Relaxed structures from a DFT study of the etch step (*Si)3CH + HCl(g) → (*Si)2CH2 + *SiCl (HCl breaking the C-Si back bond) on 4H-SiC(000-1), with one H on each top C atom

They can include metastable forms, forms that only their symmetry keeps from distorting, and reference structures, such as a clean host or a free molecule. Many lattices were held, and may come from another functional. Learned potentials proposed many of the starting structures, and made any amorphous part.

A slab (48 C, 1 Cl, 25 H and 48 Si atoms), relaxed in r2SCAN+rVV10 with the first 36 atoms held:
122
Lattice="10.6518 0 0 -5.3259 9.2248 0 0 0 27.5" pbc="T T F"
H 0 0 6
H 5.326 0 6
H 2.663 1.537 6
H 7.989 1.537 6
H 0 3.075 6
H 5.326 3.075 6
H -2.663 4.612 6
H 2.663 4.612 6
H 0 6.15 6
H 5.326 6.15 6
H -2.663 7.687 6
H 2.663 7.687 6
Si 0 0 7.491
Si 5.326 0 7.491
Si 2.663 1.537 7.491
Si 7.989 1.537 7.491
Si 0 3.075 7.491
Si 5.326 3.075 7.491
Si -2.663 4.612 7.491
Si 2.663 4.612 7.491
Si 0 6.15 7.491
Si 5.326 6.15 7.491
Si -2.663 7.687 7.491
Si 2.663 7.687 7.491
C 3.551 0 8.114
C 8.877 0 8.114
C 0.888 1.537 8.114
C 6.214 1.537 8.114
C -1.775 3.075 8.114
C 3.551 3.075 8.114
C 0.888 4.612 8.114
C 6.213 4.612 8.114
C -1.775 6.15 8.114
C 3.551 6.15 8.114
C -4.438 7.687 8.114
C 0.888 7.687 8.114
Si 3.551 0 10.005
Si 8.877 0 10.005
Si 0.888 1.537 10.005
Si 6.213 1.537 10.005
Si -1.776 3.075 10.005
Si 3.55 3.075 10.005
Si 0.888 4.612 10.005
Si 6.214 4.612 10.005
Si -1.775 6.15 10.005
Si 3.551 6.15 10.005
Si -4.439 7.688 10.005
Si 0.887 7.687 10.005
C 0 0 10.639
C 5.326 0 10.639
C 2.663 1.538 10.639
C 7.989 1.537 10.639
C 0 3.075 10.64
C 5.326 3.075 10.639
C -2.663 4.612 10.64
C 2.663 4.612 10.639
C 0 6.149 10.64
C 5.326 6.15 10.639
C -2.663 7.687 10.639
C 2.663 7.687 10.639
Si 0 0 12.523
Si 5.326 0 12.522
Si 2.663 1.537 12.522
Si 7.989 1.537 12.522
Si 0 3.074 12.523
Si 5.325 3.075 12.523
Si -2.664 4.612 12.523
Si 2.663 4.613 12.522
Si 5.325 6.15 12.523
Si 0 6.15 12.524
Si -2.663 7.688 12.522
Si 2.663 7.688 12.522
C 1.775 0 13.153
C 7.101 0 13.153
C -0.888 1.537 13.152
C 4.438 1.538 13.153
C 1.775 3.075 13.152
C 7.101 3.075 13.153
C -0.889 4.612 13.158
C 4.438 4.612 13.153
C 1.775 6.15 13.152
C -3.551 6.15 13.152
C -0.888 7.688 13.152
C 4.438 7.687 13.153
Si 1.775 0.001 15.045
Si 7.1 -0.001 15.044
Si 4.438 1.537 15.044
Si 9.763 1.535 15.042
Si 1.778 3.075 15.042
Si 7.099 3.072 15.042
Si -0.886 4.614 15.047
Si 4.437 4.613 15.044
Si -3.553 6.153 15.042
Si 1.777 6.15 15.042
Si -0.888 7.689 15.042
Si 4.438 7.688 15.044
C 0 0 15.639
C 5.326 0 15.639
C 2.663 1.538 15.639
C 7.989 1.537 15.639
C 0.001 3.073 15.64
C 5.325 3.075 15.639
C 2.662 4.613 15.639
C 7.986 4.613 15.642
C 0.002 6.153 15.64
C 5.326 6.15 15.639
C -2.663 7.687 15.639
C 2.663 7.687 15.639
H -0.001 0.001 16.743
H 2.662 1.54 16.742
H 7.989 1.536 16.742
H 0.026 3.041 16.743
H 5.325 3.074 16.743
H 2.659 4.612 16.742
H 7.932 4.617 16.744
H 0.02 6.18 16.742
H 5.326 6.151 16.742
H -2.662 7.686 16.743
H 2.661 7.686 16.742
H -0.001 9.223 16.742
H -1.017 4.56 17.985
Cl -0.745 4.697 19.232

A slab (48 C, 1 Cl, 25 H and 48 Si atoms), relaxed in r2SCAN+rVV10 with the first 36 atoms held:
122
Lattice="10.6518 0 0 -5.3259 9.2248 0 0 0 27.5" pbc="T T F"
H 0 0 6
H 5.326 0 6
H 2.663 1.537 6
H 7.989 1.537 6
H 0 3.075 6
H 5.326 3.075 6
H -2.663 4.612 6
H 2.663 4.612 6
H 0 6.15 6
H 5.326 6.15 6
H -2.663 7.687 6
H 2.663 7.687 6
Si 0 0 7.491
Si 5.326 0 7.491
Si 2.663 1.537 7.491
Si 7.989 1.537 7.491
Si 0 3.075 7.491
Si 5.326 3.075 7.491
Si -2.663 4.612 7.491
Si 2.663 4.612 7.491
Si 0 6.15 7.491
Si 5.326 6.15 7.491
Si -2.663 7.687 7.491
Si 2.663 7.687 7.491
C 3.551 0 8.114
C 8.877 0 8.114
C 0.888 1.537 8.114
C 6.214 1.537 8.114
C -1.775 3.075 8.114
C 3.551 3.075 8.114
C 0.888 4.612 8.114
C 6.213 4.612 8.114
C -1.775 6.15 8.114
C 3.551 6.15 8.114
C -4.438 7.687 8.114
C 0.888 7.687 8.114
Si 3.551 0 10.004
Si 8.877 0 10.005
Si 0.887 1.538 10.005
Si 6.213 1.537 10.005
Si -1.776 3.075 10.005
Si 3.551 3.075 10.005
Si 0.887 4.612 10.005
Si 6.214 4.613 10.005
Si -1.775 6.15 10.005
Si 3.55 6.15 10.004
Si -4.439 7.688 10.005
Si 0.887 7.687 10.005
C 0 0 10.639
C 5.326 0 10.638
C 2.663 1.537 10.638
C 7.989 1.538 10.639
C -0.001 3.075 10.639
C 5.327 3.075 10.639
C -2.663 4.612 10.639
C 2.663 4.613 10.638
C 0 6.149 10.639
C 5.325 6.15 10.638
C -2.663 7.687 10.638
C 2.663 7.687 10.638
Si 0 0 12.523
Si 5.325 0 12.521
Si 2.663 1.537 12.521
Si 7.989 1.537 12.523
Si -0.001 3.075 12.522
Si 5.326 3.075 12.523
Si -2.663 4.612 12.522
Si 2.663 4.613 12.521
Si 5.325 6.15 12.521
Si 0 6.15 12.523
Si -2.663 7.688 12.521
Si 2.663 7.687 12.521
C 7.101 -0.001 13.15
C 1.776 3.075 13.149
C -3.551 6.15 13.149
C 1.775 0 13.152
C -0.888 1.538 13.155
C 4.438 1.537 13.152
C 7.102 3.075 13.155
C -0.888 4.612 13.155
C 4.438 4.613 13.153
C 1.775 6.15 13.152
C -0.888 7.687 13.153
C 4.438 7.687 13.152
Si 1.775 0 15.044
Si -0.886 1.534 15.046
Si 4.438 1.537 15.044
Si 1.779 3.075 15.037
Si 7.098 3.075 15.046
Si -0.886 4.616 15.046
Si 4.438 4.613 15.044
Si -3.552 6.153 15.038
Si 1.776 6.15 15.044
Si -0.887 7.688 15.044
Si 4.438 7.687 15.044
Si 1.774 9.223 15.038
C 5.327 0 15.638
C 2.662 1.538 15.638
C 7.988 1.535 15.64
C 0.002 3.075 15.64
C 5.324 3.075 15.641
C -2.665 4.615 15.64
C 2.662 4.612 15.638
C 5.327 6.15 15.638
C 0.001 6.151 15.642
C -2.663 7.687 15.638
C 2.663 7.688 15.638
C -5.325 9.223 15.642
H 5.33 0.001 16.741
H 2.66 1.541 16.741
H 7.964 1.498 16.742
H 0.055 3.074 16.741
H 5.324 3.075 16.745
H 2.66 4.609 16.741
H 7.962 4.653 16.742
H 5.33 6.15 16.741
H 0.001 6.153 16.745
H -2.665 7.684 16.741
H 2.661 7.69 16.741
H -5.325 9.222 16.745
H -1.715 3.096 17.876
Cl -1.765 3.102 19.159

A slab (48 C, 1 Cl, 25 H and 48 Si atoms), relaxed in r2SCAN+rVV10 with the first 36 atoms held:
122
Lattice="10.6518 0 0 -5.3259 9.2248 0 0 0 27.5" pbc="T T F"
H 0 0 6
H 5.326 0 6
H 2.663 1.537 6
H 7.989 1.537 6
H 0 3.075 6
H 5.326 3.075 6
H -2.663 4.612 6
H 2.663 4.612 6
H 0 6.15 6
H 5.326 6.15 6
H -2.663 7.687 6
H 2.663 7.687 6
Si 0 0 7.491
Si 5.326 0 7.491
Si 2.663 1.537 7.491
Si 7.989 1.537 7.491
Si 0 3.075 7.491
Si 5.326 3.075 7.491
Si -2.663 4.612 7.491
Si 2.663 4.612 7.491
Si 0 6.15 7.491
Si 5.326 6.15 7.491
Si -2.663 7.687 7.491
Si 2.663 7.687 7.491
C 3.551 0 8.114
C 8.877 0 8.114
C 0.888 1.537 8.114
C 6.214 1.537 8.114
C -1.775 3.075 8.114
C 3.551 3.075 8.114
C 0.888 4.612 8.114
C 6.213 4.612 8.114
C -1.775 6.15 8.114
C 3.551 6.15 8.114
C -4.438 7.687 8.114
C 0.888 7.687 8.114
Si 3.551 0 10.005
Si 8.877 0 10.005
Si 0.888 1.537 10.005
Si 6.214 1.537 10.005
Si -1.775 3.075 10.005
Si 3.551 3.075 10.005
Si 0.888 4.612 10.005
Si 6.214 4.612 10.005
Si -1.775 6.15 10.005
Si 3.551 6.15 10.005
Si -4.438 7.687 10.005
Si 0.888 7.687 10.005
C 0 0 10.639
C 5.326 0 10.639
C 2.663 1.537 10.639
C 7.989 1.537 10.639
C 0 3.075 10.639
C 5.326 3.075 10.639
C -2.662 4.612 10.639
C 2.663 4.612 10.638
C 0 6.149 10.639
C 5.326 6.15 10.639
C -2.663 7.687 10.638
C 2.663 7.687 10.638
Si 0.001 -0.001 12.522
Si 5.326 0.001 12.522
Si 2.663 1.537 12.522
Si 7.989 1.537 12.522
Si 0 3.074 12.522
Si 5.326 3.075 12.522
Si -2.663 4.612 12.522
Si 2.664 4.612 12.521
Si 5.326 6.15 12.522
Si 0 6.15 12.522
Si -2.663 7.688 12.521
Si 2.663 7.688 12.521
C 1.775 0 13.153
C 7.101 0 13.152
C -0.887 1.537 13.152
C 4.438 1.538 13.152
C 1.775 3.075 13.152
C 7.101 3.075 13.152
C -0.888 4.612 13.157
C 4.438 4.612 13.153
C 1.776 6.15 13.15
C -3.55 6.15 13.152
C -0.888 7.688 13.151
C 4.438 7.687 13.153
Si 1.776 0 15.044
Si 7.101 -0.001 15.044
Si 4.438 1.537 15.044
Si 9.764 1.536 15.043
Si 1.777 3.075 15.042
Si 7.1 3.072 15.041
Si -0.886 4.613 15.047
Si 4.438 4.613 15.044
Si 1.777 6.15 15.04
Si -3.552 6.153 15.042
Si -0.888 7.689 15.041
Si 4.438 7.687 15.044
C 0 0 15.64
C 5.326 0 15.639
C 2.663 1.538 15.639
C 7.989 1.537 15.639
C 0.001 3.073 15.643
C 5.326 3.075 15.639
C 2.662 4.613 15.639
C 7.987 4.612 15.643
C 5.326 6.15 15.64
C 0.002 6.153 15.639
C -2.662 7.687 15.64
C 2.663 7.687 15.638
H 0 0 16.743
H 2.663 1.539 16.742
H 7.988 1.537 16.742
H 0.022 3.047 16.746
H 5.327 3.074 16.742
H 2.659 4.614 16.742
H 7.934 4.612 16.745
H 0.025 6.182 16.741
H 5.327 6.151 16.743
H -2.661 7.686 16.743
H 2.661 7.685 16.741
H -0.001 9.223 16.742
H -1.06 4.658 17.991
Cl -0.825 4.825 19.241
